Relaxed structures from a DFT study of the reaction CH3* + H* → CH4(g) (recombinative desorption) at two neighbouring top atoms (Ge-CH3 and Ge-H) on otherwise H-covered Ge(111)

They can include metastable forms and reference structures, such as a clean host or a free molecule. Learned potentials proposed many of the starting structures, and made any amorphous part.

A slab (CGe72H20), relaxed in r2SCAN+rVV10 with the first 27 atoms held:
93
Lattice="12.0007 0 0 -6.0004 10.3929 0 0 0 30" pbc="T T F"
H 0 0 6
H 4 0 6
H 8.001 0 6
H -2 3.464 6
H 2 3.464 6
H 6 3.464 6
H -4 6.929 6
H 0 6.929 6
H 4 6.929 6
Ge 0 0 7.54
Ge 4 0 7.54
Ge 8.001 0 7.54
Ge -2 3.464 7.54
Ge 2 3.464 7.54
Ge 6 3.464 7.54
Ge -4 6.929 7.54
Ge 0 6.929 7.54
Ge 4 6.929 7.54
Ge 0 2.309 8.357
Ge 4 2.309 8.357
Ge 8.001 2.309 8.357
Ge -2 5.774 8.357
Ge 2 5.774 8.357
Ge 6 5.774 8.357
Ge -4 9.238 8.357
Ge 0 9.238 8.357
Ge 4 9.238 8.357
Ge 0.002 2.308 10.795
Ge 4.002 2.308 10.795
Ge 8.003 2.307 10.795
Ge -1.998 5.772 10.795
Ge 2.002 5.772 10.795
Ge 6.003 5.772 10.795
Ge -3.998 9.237 10.794
Ge 0.002 9.237 10.795
Ge 4.002 9.237 10.795
Ge 2.003 1.153 11.612
Ge 6.004 1.152 11.612
Ge 10.005 1.152 11.612
Ge 0.004 4.617 11.612
Ge 4.004 4.617 11.612
Ge 8.004 4.616 11.612
Ge -1.997 8.081 11.612
Ge 2.004 8.081 11.611
Ge 6.004 8.081 11.612
Ge 2.005 1.151 14.058
Ge 6.006 1.151 14.058
Ge 10.006 1.151 14.059
Ge 0.006 4.616 14.058
Ge 4.006 4.616 14.058
Ge 8.006 4.615 14.058
Ge -1.995 8.079 14.058
Ge 2.006 8.079 14.057
Ge 6.006 8.079 14.058
Ge -1.992 3.46 14.876
Ge 2.007 3.46 14.876
Ge 6.007 3.46 14.875
Ge -3.993 6.924 14.876
Ge 0.007 6.924 14.875
Ge 4.007 6.924 14.875
Ge -5.993 10.388 14.876
Ge -1.994 10.388 14.876
Ge 2.007 10.388 14.875
Ge -1.991 3.459 17.317
Ge 2.008 3.469 17.316
Ge 6.008 3.459 17.317
Ge -3.992 6.923 17.317
Ge 0.019 6.918 17.315
Ge 3.999 6.917 17.315
Ge -5.992 10.387 17.318
Ge -1.992 10.387 17.317
Ge 2.008 10.387 17.317
Ge 0.012 2.304 18.097
Ge 4.007 2.304 18.096
Ge 8.01 2.304 18.099
Ge -1.987 5.77 18.096
Ge 2.01 5.767 18.137
Ge 6.008 5.77 18.096
Ge -3.991 9.232 18.1
Ge 0.009 9.229 18.096
Ge 4.01 9.228 18.096
H 0.01 2.3 19.641
H 4.014 2.301 19.64
H 8.012 2.302 19.641
H -1.99 5.766 19.639
H 6.014 5.766 19.64
H -3.988 9.23 19.642
H 0.012 9.232 19.64
H 4.011 9.231 19.639
C 2.014 5.767 20.106
H 2.88 5.215 20.472
H 1.104 5.293 20.475
H 2.06 6.792 20.473

A slab (Ge72H16), relaxed in r2SCAN+rVV10 with the first 27 atoms held:
88
Lattice="12.0007 0 0 -6.0004 10.3929 0 0 0 30" pbc="T T F"
H 0 0 6
H 4 0 6
H 8.001 0 6
H -2 3.464 6
H 2 3.464 6
H 6 3.464 6
H -4 6.929 6
H 0 6.929 6
H 4 6.929 6
Ge 0 0 7.54
Ge 4 0 7.54
Ge 8.001 0 7.54
Ge -2 3.464 7.54
Ge 2 3.464 7.54
Ge 6 3.464 7.54
Ge -4 6.929 7.54
Ge 0 6.929 7.54
Ge 4 6.929 7.54
Ge 0 2.309 8.357
Ge 4 2.309 8.357
Ge 8.001 2.309 8.357
Ge -2 5.774 8.357
Ge 2 5.774 8.357
Ge 6 5.774 8.357
Ge -4 9.238 8.357
Ge 0 9.238 8.357
Ge 4 9.238 8.357
Ge 0.004 2.31 10.795
Ge 4.005 2.309 10.795
Ge 8.001 2.308 10.792
Ge -1.998 5.775 10.794
Ge 2.005 5.776 10.794
Ge 5.998 5.77 10.798
Ge -3.994 9.233 10.797
Ge 0.005 9.236 10.794
Ge 4.002 9.232 10.793
Ge 2.006 1.153 11.606
Ge 6.005 1.152 11.611
Ge 10.005 1.151 11.6
Ge 0.006 4.619 11.607
Ge 3.996 4.612 11.623
Ge 8.007 4.615 11.609
Ge -1.991 8.081 11.617
Ge 2.005 8.082 11.616
Ge 6.005 8.081 11.612
Ge 9.998 1.147 14.047
Ge 2.018 1.155 14.058
Ge 6.011 1.154 14.055
Ge 0.009 4.638 14.057
Ge 4.005 4.626 14.077
Ge 7.987 4.627 14.054
Ge 5.997 8.049 14.061
Ge -1.975 8.072 14.063
Ge 2.012 8.07 14.06
Ge -1.989 3.464 14.833
Ge -5.989 10.383 14.824
Ge 1.985 3.459 14.889
Ge 6.004 3.459 14.886
Ge -3.983 6.931 14.875
Ge 0.023 6.931 14.919
Ge 3.998 6.922 14.925
Ge -1.983 10.383 14.866
Ge 2.006 10.381 14.872
Ge -2.012 3.495 17.305
Ge 6.016 3.48 17.327
Ge -3.983 6.908 17.312
Ge 6.018 10.334 17.297
Ge -1.961 10.39 17.3
Ge 2.011 10.381 17.311
Ge 2.08 3.646 17.394
Ge 0.154 6.863 17.366
Ge 3.907 6.862 17.373
Ge 0.076 2.327 17.669
Ge 4.016 2.301 18.083
Ge 8.011 2.293 18.083
Ge -1.935 5.813 18.08
Ge 5.992 5.798 18.096
Ge -3.95 9.224 18.074
Ge 0.021 9.2 18.085
Ge 4 9.202 18.084
Ge 2.027 5.811 18.635
H 4.042 2.291 19.625
H 8.046 2.315 19.624
H -1.998 5.742 19.619
H 6.042 5.767 19.638
H -3.986 9.238 19.615
H 0.021 9.261 19.627
H 4.037 9.271 19.624

A slab (Ge72H16), relaxed in r2SCAN+rVV10 with the first 27 atoms held:
88
Lattice="12.0007 0 0 -6.0004 10.3929 0 0 0 30" pbc="T T F"
H 0 0 6
H 4 0 6
H 8.001 0 6
H -2 3.464 6
H 2 3.464 6
H 6 3.464 6
H -4 6.929 6
H 0 6.929 6
H 4 6.929 6
Ge 0 0 7.54
Ge 4 0 7.54
Ge 8.001 0 7.54
Ge -2 3.464 7.54
Ge 2 3.464 7.54
Ge 6 3.464 7.54
Ge -4 6.929 7.54
Ge 0 6.929 7.54
Ge 4 6.929 7.54
Ge 0 2.309 8.357
Ge 4 2.309 8.357
Ge 8.001 2.309 8.357
Ge -2 5.774 8.357
Ge 2 5.774 8.357
Ge 6 5.774 8.357
Ge -4 9.238 8.357
Ge 0 9.238 8.357
Ge 4 9.238 8.357
Ge 0 2.304 10.794
Ge 4.003 2.305 10.794
Ge 8.005 2.305 10.794
Ge -2.001 5.771 10.794
Ge 2.002 5.77 10.795
Ge 6.008 5.771 10.797
Ge -3.998 9.242 10.798
Ge 0.001 9.238 10.792
Ge 4.006 9.239 10.793
Ge 2.004 1.162 11.624
Ge 6.005 1.151 11.611
Ge 10.004 1.151 11.616
Ge 0.003 4.614 11.607
Ge 4.004 4.615 11.607
Ge 8.008 4.612 11.617
Ge -1.994 8.079 11.608
Ge 2.005 8.082 11.6
Ge 6.005 8.081 11.611
Ge 2.005 8.088 14.047
Ge 1.996 1.148 14.078
Ge 6.006 1.145 14.055
Ge 10.018 1.151 14.06
Ge -0.013 4.601 14.057
Ge 4.01 4.605 14.058
Ge 8.022 4.603 14.063
Ge -2.013 8.091 14.054
Ge 6.029 8.104 14.059
Ge 0.005 6.919 14.833
Ge 4.016 6.924 14.823
Ge 0.004 0.005 14.925
Ge 4.006 -0.001 14.886
Ge 8.013 0 14.872
Ge 10.01 3.443 14.919
Ge 1.996 3.482 14.893
Ge 6.017 3.454 14.866
Ge 8.007 6.912 14.875
Ge 6.022 3.431 17.3
Ge -3.975 6.922 17.312
Ge -0.033 6.921 17.305
Ge 4.058 6.939 17.294
Ge -2.006 10.369 17.327
Ge 2.016 10.388 17.31
Ge 0.009 0.11 17.373
Ge 1.881 3.301 17.399
Ge -1.868 3.362 17.366
Ge 2.021 5.695 17.672
Ge 4.016 2.297 18.084
Ge 8.043 2.309 18.085
Ge -2.003 5.697 18.08
Ge 6.036 5.736 18.074
Ge -4.026 9.231 18.096
Ge 0.02 9.235 18.083
Ge 4.029 9.252 18.084
Ge -0.022 2.264 18.635
H 4.039 2.28 19.626
H 7.991 2.278 19.627
H -1.972 5.787 19.619
H 6.005 5.761 19.615
H -3.974 9.204 19.638
H 0.018 9.193 19.624
H 3.988 9.185 19.624

A slab (Ge72H18), relaxed in r2SCAN+rVV10 with the first 27 atoms held:
90
Lattice="12.0007 0 0 -6.0004 10.3929 0 0 0 30" pbc="T T F"
H 0 0 6
H 4 0 6
H 8.001 0 6
H -2 3.464 6
H 2 3.464 6
H 6 3.464 6
H -4 6.929 6
H 0 6.929 6
H 4 6.929 6
Ge 0 0 7.54
Ge 4 0 7.54
Ge 8.001 0 7.54
Ge -2 3.464 7.54
Ge 2 3.464 7.54
Ge 6 3.464 7.54
Ge -4 6.929 7.54
Ge 0 6.929 7.54
Ge 4 6.929 7.54
Ge 0 2.309 8.357
Ge 4 2.309 8.357
Ge 8.001 2.309 8.357
Ge -2 5.774 8.357
Ge 2 5.774 8.357
Ge 6 5.774 8.357
Ge -4 9.238 8.357
Ge 0 9.238 8.357
Ge 4 9.238 8.357
Ge 0.002 2.308 10.795
Ge 4.002 2.308 10.795
Ge 8.003 2.308 10.794
Ge -1.998 5.772 10.794
Ge 2.002 5.772 10.794
Ge 6.003 5.772 10.795
Ge -3.998 9.237 10.794
Ge 0.002 9.237 10.794
Ge 4.003 9.237 10.795
Ge 2.004 1.153 11.612
Ge 6.004 1.152 11.611
Ge 10.005 1.153 11.612
Ge 0.004 4.617 11.612
Ge 4.004 4.617 11.611
Ge 8.004 4.617 11.611
Ge -1.996 8.081 11.61
Ge 2.004 8.081 11.611
Ge 6.004 8.081 11.611
Ge 2.006 1.151 14.058
Ge 6.007 1.15 14.057
Ge 10.007 1.151 14.058
Ge 0.006 4.615 14.058
Ge 4.006 4.615 14.057
Ge 8.007 4.615 14.057
Ge -1.994 8.079 14.056
Ge 2.006 8.079 14.056
Ge 6.007 8.08 14.057
Ge -1.992 3.459 14.876
Ge 2.008 3.459 14.876
Ge 6.008 3.459 14.875
Ge -3.992 6.924 14.874
Ge 0.008 6.924 14.874
Ge 4.008 6.924 14.874
Ge -5.992 10.388 14.876
Ge -1.992 10.387 14.874
Ge 2.008 10.388 14.874
Ge -1.99 3.457 17.317
Ge 2.009 3.457 17.317
Ge 6.01 3.457 17.316
Ge -3.991 6.922 17.315
Ge 0.01 6.922 17.315
Ge 4.01 6.922 17.315
Ge -5.99 10.387 17.317
Ge -1.99 10.386 17.315
Ge 2.01 10.386 17.315
Ge 0.011 2.302 18.103
Ge 4.011 2.301 18.098
Ge 8.012 2.302 18.098
Ge -1.989 5.767 18.097
Ge 2.011 5.766 18.098
Ge 6.011 5.766 18.098
Ge -3.989 9.231 18.098
Ge 0.012 9.231 18.097
Ge 4.011 9.23 18.098
H 0.013 2.301 19.646
H 4.013 2.3 19.64
H 8.015 2.3 19.641
H -1.986 5.764 19.64
H 2.013 5.764 19.64
H 6.013 5.764 19.64
H -3.987 9.23 19.64
H 0.014 9.229 19.64
H 4.014 9.229 19.64

A slab (Ge72H16), relaxed in r2SCAN+rVV10 with the first 27 atoms held:
88
Lattice="12.0007 0 0 -6.0004 10.3929 0 0 0 30" pbc="T T F"
H 0 0 6
H 4 0 6
H 8.001 0 6
H -2 3.464 6
H 2 3.464 6
H 6 3.464 6
H -4 6.929 6
H 0 6.929 6
H 4 6.929 6
Ge 0 0 7.54
Ge 4 0 7.54
Ge 8.001 0 7.54
Ge -2 3.464 7.54
Ge 2 3.464 7.54
Ge 6 3.464 7.54
Ge -4 6.929 7.54
Ge 0 6.929 7.54
Ge 4 6.929 7.54
Ge 0 2.309 8.357
Ge 4 2.309 8.357
Ge 8.001 2.309 8.357
Ge -2 5.774 8.357
Ge 2 5.774 8.357
Ge 6 5.774 8.357
Ge -4 9.238 8.357
Ge 0 9.238 8.357
Ge 4 9.238 8.357
Ge 0.002 2.308 10.796
Ge 4.004 2.307 10.795
Ge 8.003 2.307 10.794
Ge -1.999 5.773 10.795
Ge 2.002 5.773 10.796
Ge 6.003 5.771 10.794
Ge -3.997 9.237 10.794
Ge 0.003 9.237 10.794
Ge 4.003 9.237 10.794
Ge 2.004 1.155 11.612
Ge 6.005 1.152 11.613
Ge 10.004 1.152 11.613
Ge 0.004 4.617 11.612
Ge 4.003 4.616 11.611
Ge 8.005 4.615 11.61
Ge -1.995 8.081 11.61
Ge 2.004 8.082 11.612
Ge 6.005 8.081 11.606
Ge 2.005 1.15 14.062
Ge 6.007 1.151 14.058
Ge 10.007 1.15 14.061
Ge 0.002 4.618 14.065
Ge 4.007 4.617 14.061
Ge 8.003 4.616 14.055
Ge -1.996 8.083 14.055
Ge 2.007 8.081 14.06
Ge 6.011 8.078 14.051
Ge -1.994 3.458 14.877
Ge 2.001 3.464 14.876
Ge 6.008 3.459 14.875
Ge -3.991 6.923 14.869
Ge 0.01 6.927 14.876
Ge 4.01 6.924 14.869
Ge -5.992 10.388 14.872
Ge -1.992 10.389 14.875
Ge 2.008 10.389 14.879
Ge -1.981 3.452 17.332
Ge 2.005 3.46 17.349
Ge 6.011 3.458 17.314
Ge -3.987 6.921 17.306
Ge 0.018 6.919 17.331
Ge 4.011 6.922 17.323
Ge -5.988 10.391 17.324
Ge -1.99 10.386 17.314
Ge 2.012 10.387 17.32
Ge 0.013 2.295 18.134
Ge 4.017 2.3 18.098
Ge 8.011 2.304 18.098
Ge -1.99 5.767 18.096
Ge 2.02 5.771 18.125
Ge 6.018 5.768 18.093
Ge -3.987 9.227 18.093
Ge 0.011 9.233 18.097
Ge 4.015 9.231 18.098
H 4.036 2.288 19.639
H 8.001 2.303 19.64
H -2.006 5.778 19.637
H 6.03 5.769 19.635
H -3.981 9.216 19.634
H 0.006 9.24 19.639
H 4.016 9.23 19.64

A slab (CGe72H22), relaxed in r2SCAN+rVV10 with the first 27 atoms held:
95
Lattice="12.0007 0 0 -6.0004 10.3929 0 0 0 30" pbc="T T F"
H 0 0 6
H 4 0 6
H 8.001 0 6
H -2 3.464 6
H 2 3.464 6
H 6 3.464 6
H -4 6.929 6
H 0 6.929 6
H 4 6.929 6
Ge 0 0 7.54
Ge 4 0 7.54
Ge 8.001 0 7.54
Ge -2 3.464 7.54
Ge 2 3.464 7.54
Ge 6 3.464 7.54
Ge -4 6.929 7.54
Ge 0 6.929 7.54
Ge 4 6.929 7.54
Ge 0 2.309 8.357
Ge 4 2.309 8.357
Ge 8.001 2.309 8.357
Ge -2 5.774 8.357
Ge 2 5.774 8.357
Ge 6 5.774 8.357
Ge -4 9.238 8.357
Ge 0 9.238 8.357
Ge 4 9.238 8.357
Ge 0.003 2.309 10.795
Ge 4.003 2.308 10.794
Ge 8.003 2.308 10.794
Ge -1.997 5.772 10.794
Ge 2.003 5.772 10.794
Ge 6.003 5.772 10.794
Ge -3.997 9.236 10.794
Ge 0.003 9.237 10.794
Ge 4.002 9.236 10.795
Ge 2.004 1.152 11.61
Ge 6.005 1.152 11.611
Ge 10.005 1.152 11.611
Ge 0.004 4.618 11.613
Ge 4.005 4.617 11.611
Ge 8.005 4.616 11.611
Ge -1.995 8.08 11.612
Ge 2.003 8.08 11.612
Ge 6.005 8.082 11.61
Ge 2.007 1.15 14.055
Ge 6.008 1.15 14.056
Ge 10.008 1.151 14.057
Ge 0.007 4.617 14.06
Ge 4.008 4.615 14.056
Ge 8.008 4.615 14.057
Ge -1.991 8.078 14.059
Ge 2.006 8.078 14.059
Ge 6.008 8.081 14.055
Ge -1.991 3.459 14.874
Ge 2.009 3.459 14.873
Ge 6.009 3.459 14.874
Ge -3.992 6.924 14.872
Ge 0.01 6.923 14.887
Ge 4.01 6.924 14.872
Ge -5.992 10.389 14.876
Ge -1.992 10.388 14.872
Ge 2.009 10.388 14.874
Ge -1.989 3.458 17.315
Ge 2.013 3.457 17.312
Ge 6.012 3.457 17.315
Ge -3.989 6.923 17.312
Ge 0.014 6.921 17.333
Ge 4.013 6.922 17.311
Ge -5.99 10.387 17.318
Ge -1.99 10.387 17.312
Ge 2.012 10.387 17.314
Ge 0.013 2.304 18.099
Ge 4.013 2.302 18.097
Ge 8.014 2.302 18.098
Ge -1.992 5.765 18.1
Ge 2.021 5.762 18.102
Ge 6.014 5.767 18.095
Ge -3.987 9.231 18.097
Ge 0.012 9.236 18.098
Ge 4.012 9.229 18.098
H 0.017 2.306 19.641
H 4.013 2.3 19.639
H 8.017 2.3 19.641
H 2.049 5.746 19.642
H -2.009 5.758 19.642
H 6.016 5.768 19.638
H -3.982 9.227 19.639
H 4.012 9.224 19.64
H 0.008 9.255 19.64
H -0.092 6.023 21.287
H 0.801 7.556 21.356
C 0.333 6.774 21.951
H 1.079 6.31 22.592
H -0.457 7.207 22.561

A slab (CGe72H20), relaxed in r2SCAN+rVV10 with the first 27 atoms held:
93
Lattice="12.0007 0 0 -6.0004 10.3929 0 0 0 30" pbc="T T F"
H 0 0 6
H 4 0 6
H 8.001 0 6
H -2 3.464 6
H 2 3.464 6
H 6 3.464 6
H -4 6.929 6
H 0 6.929 6
H 4 6.929 6
Ge 0 0 7.54
Ge 4 0 7.54
Ge 8.001 0 7.54
Ge -2 3.464 7.54
Ge 2 3.464 7.54
Ge 6 3.464 7.54
Ge -4 6.929 7.54
Ge 0 6.929 7.54
Ge 4 6.929 7.54
Ge 0 2.309 8.357
Ge 4 2.309 8.357
Ge 8.001 2.309 8.357
Ge -2 5.774 8.357
Ge 2 5.774 8.357
Ge 6 5.774 8.357
Ge -4 9.238 8.357
Ge 0 9.238 8.357
Ge 4 9.238 8.357
Ge 0.002 2.308 10.796
Ge 4.004 2.307 10.795
Ge 8.003 2.307 10.794
Ge -1.998 5.773 10.795
Ge 2.003 5.773 10.796
Ge 6.003 5.771 10.794
Ge -3.996 9.237 10.792
Ge 0.003 9.237 10.794
Ge 4.002 9.237 10.795
Ge 2.004 1.154 11.61
Ge 6.006 1.152 11.613
Ge 10.005 1.152 11.613
Ge 0.005 4.618 11.615
Ge 4.002 4.616 11.613
Ge 8.006 4.614 11.61
Ge -1.993 8.081 11.61
Ge 2.004 8.081 11.615
Ge 6.006 8.081 11.604
Ge 6.012 8.078 14.049
Ge 2.005 1.149 14.06
Ge 6.007 1.15 14.058
Ge 10.007 1.15 14.061
Ge 0.002 4.62 14.068
Ge 4.008 4.617 14.064
Ge 8.004 4.616 14.056
Ge -1.994 8.082 14.055
Ge 2.007 8.08 14.064
Ge -1.992 3.457 14.878
Ge 2.001 3.463 14.876
Ge 6.008 3.459 14.876
Ge -3.99 6.924 14.867
Ge 0.01 6.927 14.885
Ge 4.012 6.925 14.87
Ge -5.992 10.388 14.872
Ge -1.992 10.389 14.873
Ge 2.008 10.388 14.88
Ge -1.98 3.452 17.334
Ge 2.006 3.459 17.348
Ge 6.013 3.458 17.314
Ge -3.987 6.923 17.303
Ge 0.022 6.917 17.343
Ge 4.011 6.92 17.322
Ge -5.987 10.391 17.326
Ge -1.99 10.386 17.312
Ge 2.012 10.387 17.321
Ge 0.014 2.296 18.137
Ge 4.018 2.3 18.097
Ge 8.012 2.304 18.1
Ge -1.992 5.767 18.097
Ge 2.026 5.766 18.128
Ge 6.019 5.768 18.092
Ge -3.986 9.227 18.094
Ge 0.01 9.235 18.099
Ge 4.015 9.229 18.098
H 4.038 2.286 19.638
H 8 2.302 19.641
H -2.027 5.777 19.637
H 6.034 5.769 19.633
H -3.976 9.213 19.636
H 4.014 9.227 19.64
H -0.001 9.259 19.64
H 0.218 5.768 21.055
H 1.093 7.313 21.098
C 0.635 6.535 21.706
H -0.159 6.967 22.312
H 1.388 6.09 22.352
